Relaxed structures from a DFT study of Mg on Hf's site next to a vacancy of O in HfO2 (Pca21)

They can include metastable forms and reference structures, such as a clean host or a free molecule. Learned potentials proposed many of the starting structures, and made any amorphous part.

A periodic cell (Hf47MgO95, charge -2), relaxed in DD-r2SCAN (21.2% exact exchange):
143
Lattice="-5.2256 -10.0338 5.043 -5.2256 5.0169 -10.086 5.2256 -5.0169 -10.086" pbc="T T T"
Hf -0.182 -1.175 -17.637
O -1.398 -4.827 -16.397
O -1.393 0.202 -16.383
O -0.707 -2.155 -15.827
Hf -2.447 -6.182 -15.128
Hf 0.169 -3.849 -15.135
Hf -2.495 -1.133 -15.13
O -3.828 -5.208 -13.866
O -1.22 -4.821 -13.868
O -1.219 0.192 -13.871
O -3.819 -0.202 -13.841
O -4.525 -7.875 -13.313
O -1.917 -7.174 -13.317
O -4.527 -2.854 -13.312
O 0.697 -2.861 -13.323
O -1.92 -2.159 -13.307
Hf -2.784 -8.867 -12.607
Hf -5.4 -6.186 -12.597
Hf -0.163 -6.185 -12.615
Hf 2.442 -3.864 -12.619
Hf -2.789 -3.837 -12.595
Hf -0.181 -1.173 -12.609
Hf -2.804 1.163 -12.603
O 1.217 -5.213 -11.36
O -4.007 -10.226 -11.347
O -1.393 -9.835 -11.345
O -4.013 -5.203 -11.345
O -1.394 -4.827 -11.329
O 3.822 -4.813 -11.336
O -4.011 -0.205 -11.339
O -1.389 0.191 -11.34
O -3.311 -7.872 -10.803
O -5.902 -7.164 -10.78
O -0.688 -7.174 -10.807
O -3.305 -2.867 -10.777
O 1.912 -2.859 -10.813
O -0.703 -2.168 -10.805
O -5.916 -2.143 -10.792
O -3.28 2.13 -10.725
Hf -2.438 -11.203 -10.083
Hf -5.065 -8.868 -10.083
Hf 0.181 -8.85 -10.071
Hf -2.439 -6.2 -10.075
Hf 2.774 -6.181 -10.072
Hf 0.179 -3.852 -10.083
Hf -5.06 -3.83 -10.076
Hf -2.438 -1.173 -10.075
Hf -5.049 1.168 -10.092
O -3.828 -10.227 -8.829
O -1.209 -9.865 -8.829
O -3.822 -5.226 -8.822
O 1.389 -5.193 -8.845
O -6.439 -4.816 -8.818
O -1.21 -4.797 -8.762
O 4.012 -4.833 -8.815
O -3.835 -0.199 -8.825
O -6.444 0.195 -8.843
O -1.216 0.181 -8.811
O -1.916 -12.2 -8.272
O -4.533 -7.881 -8.273
O -7.135 -7.175 -8.266
O -1.903 -7.227 -8.332
O 3.294 -7.171 -8.252
O 0.712 -2.83 -8.322
O -7.15 -2.153 -8.272
O -1.93 -2.171 -8.273
O 0.678 -7.891 -8.247
O -4.544 -2.878 -8.247
O -4.539 2.146 -8.249
Hf -0.17 -11.206 -7.559
Hf -2.784 -8.864 -7.56
Hf 2.428 -8.86 -7.559
Hf -5.403 -6.19 -7.566
Hf -8.008 -3.85 -7.564
Hf -5.39 -1.175 -7.572
Hf -2.781 1.158 -7.562
Hf -0.19 -6.153 -7.488
Hf -2.746 -3.908 -7.538
Hf 2.391 -3.843 -7.512
Hf -0.188 -1.219 -7.503
O -4.014 -10.242 -6.305
O 1.212 -10.23 -6.3
O -1.399 -9.842 -6.3
O -9.231 -5.21 -6.293
O -4.034 -5.206 -6.303
O 1.212 -5.226 -6.317
O -6.63 -4.826 -6.301
O -4.005 -0.208 -6.31
O -1.402 0.211 -6.291
O -3.317 -7.882 -5.766
O 1.932 -2.817 -5.777
O -0.735 -2.185 -5.779
O -0.694 -12.192 -5.745
O 1.914 -7.887 -5.735
O -5.918 -7.172 -5.736
O -0.704 -7.155 -5.722
O -8.535 -2.86 -5.743
O -3.294 -2.911 -5.717
O -5.922 -2.152 -5.748
O -3.31 2.156 -5.747
Hf -2.448 -6.138 -5.108
Hf 0.157 -13.889 -5.03
Hf -2.451 -11.212 -5.027
Hf -5.05 -8.877 -5.03
Hf 0.165 -8.857 -5.03
Hf -7.668 -6.192 -5.03
Hf -5.066 -3.85 -5.044
Hf -2.403 -1.214 -5.043
Mg 0.249 -3.744 -4.902
O -1.264 -4.804 -3.887
O -3.808 -10.204 -3.786
O -1.207 -9.844 -3.78
O -9.058 -5.214 -3.776
O -3.869 -5.218 -3.793
O -6.457 -4.819 -3.78
O -3.836 -0.196 -3.792
O -1.215 0.191 -3.781
O -1.906 -12.2 -3.229
O -4.537 -7.875 -3.216
O -7.145 -7.168 -3.205
O -1.903 -7.174 -3.215
O -4.531 -2.86 -3.231
O -1.93 -2.133 -3.19
O 0.716 -2.846 -3.08
Hf -0.181 -6.127 -2.6
Hf -2.767 -3.867 -2.573
Hf -2.775 -8.846 -2.519
Hf -5.389 -6.178 -2.52
Hf -0.166 -1.181 -2.501
O -4.02 -10.205 -1.259
O -1.402 -9.841 -1.26
O -3.996 -5.204 -1.268
O -1.381 -4.807 -1.303
O -3.309 -7.868 -0.693
O -5.915 -7.165 -0.696
O -3.297 -2.865 -0.697
O -0.684 -2.134 -0.656
Hf -2.46 -11.218 -0.003
Hf -5.06 -8.868 0.005
Hf -2.428 -6.177 -0.017
O -3.829 -10.225 1.264
O -3.824 -5.218 1.258
O -4.533 -7.882 1.829

A periodic cell (Hf47MgO95), relaxed in r2SCAN:
143
Lattice="-5.2462 -10.0603 5.0588 -5.2462 5.0301 -10.1176 5.2462 -5.0301 -10.1176" pbc="T T T"
Hf -0.169 -1.166 -17.719
O -1.395 -4.828 -16.416
O -1.397 0.189 -16.446
O -0.683 -2.165 -15.887
Hf -2.446 -6.195 -15.159
Hf 0.171 -3.853 -15.172
Hf -2.45 -1.174 -15.172
O -3.822 -5.213 -13.9
O -1.186 -4.835 -13.876
O -3.833 -0.195 -13.908
O -1.216 0.197 -13.914
O -4.533 -7.876 -13.383
O -1.898 -2.179 -13.363
O -1.895 -7.184 -13.329
O 0.762 -2.872 -13.337
O -4.526 -2.843 -13.332
Hf 2.529 -3.942 -12.818
Hf -2.803 -8.897 -12.669
Hf -0.136 -1.169 -12.662
Hf -5.442 -6.2 -12.632
Hf -0.171 -6.196 -12.603
Hf -2.802 -3.851 -12.635
Hf -2.787 1.158 -12.64
O -4.019 -10.265 -11.399
O -1.397 -9.835 -11.383
O -4.05 -5.22 -11.361
O 1.227 -4.877 -11.363
O 3.789 -4.842 -11.416
O -4.031 -0.192 -11.376
O -1.405 0.158 -11.387
O -1.464 -4.868 -11.34
O -3.32 -7.914 -10.849
O -5.929 -7.186 -10.779
O -0.672 -7.148 -10.78
O -3.296 -2.868 -10.809
O -0.586 -2.195 -10.84
O -5.933 -2.149 -10.809
O -3.332 2.166 -10.827
Hf -2.447 -11.225 -10.141
Hf -5.074 -8.896 -10.111
Hf 0.163 -8.895 -10.1
Hf -2.507 -6.249 -10.088
Hf 2.789 -6.18 -10.095
Hf -5.088 -3.862 -10.106
Hf -2.441 -1.172 -10.115
Hf -5.077 1.173 -10.113
Hf -0.015 -3.923 -10.003
O -3.836 -10.265 -8.877
O -1.219 -9.902 -8.859
O 1.36 -5.242 -8.856
O 4.011 -4.82 -8.867
O -3.82 -0.203 -8.857
O -1.213 0.191 -8.864
O -3.856 -5.228 -8.833
O -1.276 -4.888 -8.795
O -6.465 -4.834 -8.829
O -6.452 0.196 -8.834
O 0.753 -2.845 -8.398
O -1.932 -12.248 -8.339
O -4.538 -7.899 -8.303
O 0.702 -7.911 -8.28
O -7.182 -7.197 -8.281
O -1.924 -7.233 -8.277
O 3.32 -7.194 -8.31
O -4.54 -2.856 -8.29
O -7.173 -2.16 -8.289
O -1.869 -2.214 -8.34
O -4.547 2.158 -8.287
Hf 2.456 -8.9 -7.576
Hf -5.425 -6.227 -7.572
Hf -8.053 -3.852 -7.581
Hf -2.82 -3.863 -7.568
Hf 2.463 -3.832 -7.579
Hf -5.418 -1.173 -7.581
Hf -0.117 -1.142 -7.63
Hf -2.783 1.173 -7.589
Hf -0.229 -11.239 -7.525
Hf -2.779 -8.944 -7.548
Hf -0.177 -6.251 -7.538
O -4.028 -10.265 -6.354
O -1.384 0.187 -6.35
O 1.241 -10.288 -6.309
O -1.316 -9.778 -6.326
O -9.307 -5.201 -6.32
O -4.05 -5.224 -6.308
O 1.214 -5.221 -6.318
O -6.676 -4.836 -6.307
O -1.422 -4.836 -6.304
O -4.023 -0.197 -6.326
O -0.901 -12.294 -5.817
O -3.312 -7.893 -5.762
O 1.929 -7.894 -5.774
O -5.952 -7.212 -5.759
O -3.335 -2.868 -5.774
O 1.919 -2.868 -5.762
O -8.605 -2.839 -5.761
O -5.958 -2.171 -5.772
O -0.686 -2.184 -5.813
O -0.677 -7.16 -5.708
O -3.303 2.138 -5.748
Hf 0.131 -13.864 -5.071
Hf -5.033 -8.924 -5.066
Hf 0.172 -8.902 -5.052
Hf -7.707 -6.208 -5.055
Hf -5.096 -3.859 -5.05
Hf 0.166 -3.87 -5.055
Hf -2.421 -1.204 -5.111
Hf -2.459 -6.204 -5.035
Mg -2.303 -11.03 -4.89
O -3.839 -10.226 -3.789
O -9.105 -5.229 -3.802
O -3.844 -5.201 -3.787
O -6.473 -4.833 -3.791
O -1.218 -4.822 -3.777
O -3.822 -0.246 -3.809
O -1.203 0.175 -3.836
O -1.173 -9.801 -3.729
O -1.911 -2.163 -3.268
O -4.539 -7.874 -3.244
O -7.178 -7.182 -3.224
O -1.935 -7.168 -3.209
O 0.701 -2.871 -3.233
O -4.558 -2.848 -3.236
O -1.904 -12.225 -3.146
Hf -2.783 -8.9 -2.543
Hf -5.407 -6.198 -2.533
Hf -0.174 -6.202 -2.521
Hf -2.797 -3.84 -2.532
Hf -0.154 -1.19 -2.522
O -4.019 -10.252 -1.257
O -4.026 -5.197 -1.257
O -1.416 -9.856 -1.228
O -1.417 -4.807 -1.243
O -3.368 -2.769 -0.763
O -3.318 -7.883 -0.703
O -5.939 -7.187 -0.729
O -0.704 -2.154 -0.7
Hf -2.449 -11.235 0.01
Hf -5.046 -8.863 -0.013
Hf -2.453 -6.194 0.01
O -3.841 -10.254 1.27
O -3.83 -5.204 1.264
O -4.558 -7.89 1.824

A periodic cell (Hf47MgO95, charge -1, net moment 1 μB), relaxed in r2SCAN:
143
Lattice="-5.2462 -10.0603 5.0588 -5.2462 5.0301 -10.1176 5.2462 -5.0301 -10.1176" pbc="T T T"
Hf -0.171 -1.167 -17.712
O -1.395 -4.829 -16.43
O -1.401 0.191 -16.441
O -0.69 -2.164 -15.88
Hf -2.453 -6.197 -15.17
Hf 0.173 -3.86 -15.176
Hf -2.453 -1.176 -15.172
O -3.836 -5.221 -13.91
O -1.207 -4.836 -13.897
O -3.838 -0.196 -13.906
O -1.215 0.198 -13.908
O -4.54 -7.888 -13.37
O -1.917 -2.171 -13.352
O -1.915 -7.192 -13.347
O -4.541 -2.856 -13.336
O 0.716 -2.88 -13.337
Hf -2.801 -8.893 -12.663
Hf 2.475 -3.888 -12.714
Hf -5.444 -6.201 -12.644
Hf -0.173 -6.198 -12.629
Hf -2.804 -3.856 -12.644
Hf -0.143 -1.166 -12.644
Hf -2.793 1.163 -12.642
O -4.024 -10.26 -11.394
O -1.401 -9.851 -11.39
O -4.038 -5.223 -11.371
O 1.205 -5.108 -11.383
O -1.434 -4.85 -11.363
O 3.803 -4.843 -11.391
O -4.04 -0.192 -11.378
O -1.426 0.168 -11.382
O -3.316 -7.906 -10.841
O -5.924 -7.179 -10.775
O -0.687 -7.177 -10.804
O -3.306 -2.867 -10.815
O -5.935 -2.154 -10.808
O -0.631 -2.173 -10.815
O -3.33 2.164 -10.821
Hf -2.449 -11.226 -10.134
Hf -5.071 -8.891 -10.109
Hf 0.165 -8.898 -10.106
Hf -2.476 -6.227 -10.1
Hf 2.785 -6.191 -10.106
Hf -5.082 -3.865 -10.113
Hf 0.1 -3.891 -10.07
Hf -2.451 -1.173 -10.114
Hf -5.083 1.172 -10.116
O -3.838 -10.267 -8.873
O -1.225 -9.888 -8.866
O 1.386 -5.242 -8.853
O 4.022 -4.833 -8.859
O -3.836 -0.2 -8.856
O -1.228 0.202 -8.86
O -3.84 -5.219 -8.843
O -1.233 -4.852 -8.83
O -6.46 -4.835 -8.836
O -6.459 0.194 -8.843
O -1.937 -12.237 -8.329
O -4.538 -7.89 -8.308
O 0.696 -7.905 -8.285
O -7.181 -7.192 -8.277
O -1.925 -7.208 -8.279
O 3.321 -7.198 -8.3
O -4.544 -2.86 -8.291
O 0.703 -2.874 -8.315
O -7.172 -2.162 -8.288
O -1.905 -2.174 -8.308
O -4.55 2.158 -8.29
Hf 2.449 -8.896 -7.58
Hf -5.417 -6.22 -7.578
Hf -0.174 -6.224 -7.561
Hf -8.051 -3.855 -7.583
Hf -2.8 -3.854 -7.579
Hf 2.457 -3.837 -7.588
Hf -5.417 -1.172 -7.587
Hf -0.132 -1.148 -7.623
Hf -2.788 1.172 -7.592
Hf -0.226 -11.238 -7.533
Hf -2.781 -8.933 -7.548
O -4.067 -10.206 -6.371
O 1.24 -10.282 -6.316
O -1.335 -9.79 -6.336
O -9.297 -5.21 -6.323
O -4.04 -5.217 -6.317
O 1.215 -5.225 -6.316
O -6.665 -4.833 -6.315
O -1.413 -4.828 -6.314
O -4.021 -0.198 -6.328
O -1.389 0.197 -6.337
O -0.794 -12.27 -5.804
O -3.316 -7.879 -5.76
O 1.925 -7.899 -5.768
O -5.95 -7.203 -5.764
O -8.578 -2.859 -5.759
O -3.324 -2.863 -5.766
O -5.947 -2.163 -5.769
O -0.686 -2.165 -5.778
O -3.317 2.151 -5.761
O -0.68 -7.162 -5.724
O 1.928 -2.875 -5.743
Hf 0.138 -13.878 -5.066
Hf -5.047 -8.917 -5.062
Hf 0.15 -8.912 -5.061
Hf -7.704 -6.204 -5.06
Hf -5.085 -3.856 -5.056
Hf 0.17 -3.86 -5.057
Hf -2.43 -1.18 -5.082
Hf -2.452 -6.202 -5.044
Mg -2.351 -11.148 -4.914
O -3.859 -10.247 -3.799
O -1.196 -9.826 -3.751
O -9.093 -5.234 -3.797
O -3.842 -5.21 -3.791
O -6.466 -4.835 -3.797
O -1.218 -4.823 -3.782
O -3.834 -0.218 -3.805
O -1.208 0.19 -3.806
O -4.539 -7.883 -3.239
O -7.177 -7.186 -3.23
O -1.935 -7.179 -3.218
O -4.555 -2.86 -3.234
O 0.693 -2.868 -3.227
O -1.924 -2.161 -3.247
O -1.907 -12.228 -3.128
Hf -2.789 -8.92 -2.56
Hf -5.41 -6.204 -2.535
Hf -0.177 -6.208 -2.525
Hf -2.796 -3.85 -2.528
Hf -0.167 -1.177 -2.525
O -4.018 -10.258 -1.26
O -4.031 -5.216 -1.262
O -1.418 -4.825 -1.251
O -1.41 -9.855 -1.239
O -3.318 -7.895 -0.705
O -5.941 -7.192 -0.724
O -3.342 -2.829 -0.727
O -0.704 -2.161 -0.704
Hf -2.446 -11.236 0.005
Hf -5.057 -8.873 -0.004
Hf -2.46 -6.205 0.006
O -3.838 -10.256 1.268
O -3.835 -5.212 1.263
O -4.55 -7.889 1.821

A periodic cell (Hf47MgO95, charge -2), relaxed in r2SCAN:
143
Lattice="-5.2462 -10.0603 5.0588 -5.2462 5.0301 -10.1176 5.2462 -5.0301 -10.1176" pbc="T T T"
Hf -0.183 -1.179 -17.694
O -1.408 -4.837 -16.447
O -1.404 0.204 -16.433
O -0.709 -2.161 -15.875
Hf -2.456 -6.198 -15.177
Hf 0.171 -3.86 -15.184
Hf -2.505 -1.135 -15.18
O -3.838 -5.222 -13.908
O -1.22 -4.832 -13.908
O -3.832 -0.203 -13.883
O -1.22 0.195 -13.913
O -4.544 -7.895 -13.354
O -1.926 -7.193 -13.358
O -4.546 -2.859 -13.353
O 0.698 -2.867 -13.364
O -1.93 -2.165 -13.348
Hf -0.164 -6.201 -12.656
Hf 2.451 -3.874 -12.661
Hf -0.182 -1.177 -12.651
Hf -2.796 -8.89 -12.649
Hf -5.422 -6.202 -12.639
Hf -2.8 -3.847 -12.636
Hf -2.816 1.166 -12.643
O -4.028 -10.254 -11.38
O -1.403 -9.858 -11.379
O -4.034 -5.218 -11.378
O 1.218 -5.229 -11.393
O -1.404 -4.838 -11.36
O 3.833 -4.824 -11.369
O -4.031 -0.208 -11.374
O -1.399 0.193 -11.373
O -3.322 -7.891 -10.837
O -5.924 -7.184 -10.814
O -0.688 -7.193 -10.839
O -3.317 -2.874 -10.81
O 1.921 -2.866 -10.845
O -0.704 -2.174 -10.839
O -5.938 -2.149 -10.825
O -3.293 2.137 -10.758
Hf -2.447 -11.232 -10.117
Hf -5.085 -8.892 -10.117
Hf 0.183 -8.874 -10.105
Hf -2.448 -6.218 -10.107
Hf 2.786 -6.198 -10.106
Hf 0.18 -3.862 -10.116
Hf -5.08 -3.84 -10.11
Hf -2.447 -1.176 -10.109
Hf -5.068 1.171 -10.126
O -3.839 -10.255 -8.855
O -1.21 -9.889 -8.855
O 1.4 -5.208 -8.871
O -3.846 -0.201 -8.851
O -6.465 0.198 -8.87
O -3.833 -5.241 -8.849
O -6.459 -4.826 -8.843
O -1.209 -4.806 -8.781
O 4.034 -4.844 -8.841
O -1.217 0.183 -8.836
O -1.914 -7.245 -8.355
O -1.926 -12.233 -8.298
O -4.553 -7.901 -8.299
O 0.678 -7.912 -8.273
O -7.165 -7.195 -8.293
O 3.305 -7.19 -8.278
O -4.564 -2.885 -8.271
O 0.713 -2.836 -8.347
O -7.18 -2.159 -8.297
O -1.94 -2.177 -8.3
O -4.558 2.152 -8.275
Hf -0.172 -11.236 -7.585
Hf -2.796 -8.887 -7.586
Hf 2.437 -8.884 -7.586
Hf -5.425 -6.206 -7.592
Hf -8.039 -3.859 -7.59
Hf -2.757 -3.918 -7.567
Hf -5.412 -1.178 -7.598
Hf -2.792 1.161 -7.588
Hf -0.187 -6.169 -7.511
Hf 2.401 -3.852 -7.54
Hf -0.191 -1.224 -7.528
O -4.035 -10.271 -6.323
O 1.213 -10.258 -6.318
O -1.408 -9.865 -6.318
O -9.271 -5.226 -6.311
O -4.05 -5.225 -6.322
O 1.209 -5.235 -6.333
O -6.659 -4.836 -6.319
O -4.024 -0.211 -6.327
O -1.412 0.214 -6.308
O -0.695 -12.225 -5.762
O -3.328 -7.904 -5.783
O 1.922 -7.905 -5.754
O -5.94 -7.192 -5.754
O -8.566 -2.866 -5.76
O 1.941 -2.822 -5.798
O -5.943 -2.158 -5.765
O -0.738 -2.194 -5.8
O -3.323 2.163 -5.764
O -0.706 -7.173 -5.737
O -3.302 -2.921 -5.733
Hf -2.459 -6.156 -5.128
Hf -5.083 -3.861 -5.063
Hf -2.411 -1.219 -5.062
Hf 0.158 -13.926 -5.048
Hf -2.46 -11.241 -5.045
Hf -5.069 -8.901 -5.048
Hf 0.167 -8.88 -5.048
Hf -7.697 -6.208 -5.048
Mg 0.252 -3.757 -4.923
O -1.266 -4.815 -3.903
O -3.818 -10.232 -3.796
O -1.207 -9.868 -3.79
O -9.089 -5.23 -3.786
O -3.881 -5.235 -3.803
O -6.478 -4.829 -3.79
O -3.847 -0.199 -3.802
O -1.215 0.192 -3.791
O -1.915 -12.232 -3.239
O -4.556 -7.895 -3.226
O -7.174 -7.187 -3.215
O -1.911 -7.194 -3.222
O -4.55 -2.867 -3.241
O -1.936 -2.142 -3.202
O 0.719 -2.851 -3.091
Hf -0.184 -6.143 -2.612
Hf -2.778 -3.879 -2.585
Hf -2.787 -8.869 -2.528
Hf -5.411 -6.194 -2.53
Hf -0.167 -1.184 -2.51
O -4.041 -10.233 -1.261
O -1.412 -9.865 -1.262
O -4.015 -5.22 -1.27
O -1.39 -4.819 -1.308
O -3.321 -7.888 -0.693
O -5.936 -7.184 -0.698
O -3.308 -2.872 -0.699
O -0.685 -2.142 -0.659
Hf -2.469 -11.246 -0.006
Hf -5.08 -8.891 0.003
Hf -2.437 -6.194 -0.02
O -3.84 -10.254 1.27
O -3.835 -5.234 1.264
O -4.553 -7.903 1.836
